Computed properties of Cs2Na2SeIBr (I4mm)

This crystal was built from Cs2Rb2OBr2 (I4/mmm; itself a constructed crystal) by replacing 50% of the Br by I in an ordered pattern, then replacing Rb by Na, then replacing O by Se.

r2SCAN: meta-GGA DFT (our DFT code), gave the structure
HSE06: hybrid DFT (VASP), at the r2SCAN geometry
PBEsol: plane-wave DFT (our DFT code), relaxed for itself

Computing times, on virtual CPUs of a shared Intel Xeon server
Method | k-points | One run
r2SCAN (our DFT code) | 5×5×5 | 2.2 min on 1 CPU
PBEsol (our DFT code) | 5×5×5 | 80 s on 1 CPU
rSCAN (GPAW) | 5×5×5 | not given
PBEsol0 (VASP) | 3×3×3 | not given
HSE06 (VASP) | 3×3×3 | not given
One run is the wall time to compute the 7-atom cell from scratch, at fixed geometry with those k-points, plus any analysis of its bands, orbitals and charges, which differs between methods.

An atom moved by 1.3 Å as the cell relaxed, so its bonds may not be those that it was built with. Spin-orbit coupling is left out of the properties listed below, though the crystal holds I. The formation energy's elemental references include the Br2 molecule and the I2 molecule. A review of the runs doubts the volume per atom, band gap, formation energy and harmonic-mean electron mass from LDA (CP2K), as this method may have relaxed the cell to another structure than the given one.

data_Cs2Na2SeIBr
_symmetry_space_group_name_H-M 'I4mm'
_symmetry_Int_Tables_number 107
_cell_length_a 5.372
_cell_length_b 5.372
_cell_length_c 22.295
_cell_angle_alpha 90
_cell_angle_beta 90
_cell_angle_gamma 90
loop_
_atom_site_label
_atom_site_fract_x
_atom_site_fract_y
_atom_site_fract_z
Se1 0 0 0.001
I1 0 0 0.6212
Br1 0 0 0.324
Na1 0 0.5 0.0217
Cs1 0 0 0.8433
Cs2 0 0 0.1671

Band gap (eV): r2SCAN gives 2.75, HSE06 gives 3.21, PBEsol gives 2.33
Formation energy (eV/atom): r2SCAN gives −1.576, PBEsol gives −1.376
Volume per atom (Å³): r2SCAN gives 45.95, PBEsol gives 44.38
Bulk modulus (GPa): PBEsol gives 8
Harmonic-mean electron mass (m_e): r2SCAN gives 0.373, PBEsol gives 0.348
Long-wavelength refractive index: r2SCAN gives 1.63, PBEsol gives 1.71

In r2SCAN the gap is indirect; the valence edge is mainly Se p. Local-orbital LDA in the program CP2K disagrees on the volume per atom, giving 38.86 Å³.

At 0 K, r2SCAN finds a vibration that is very soft or unstable.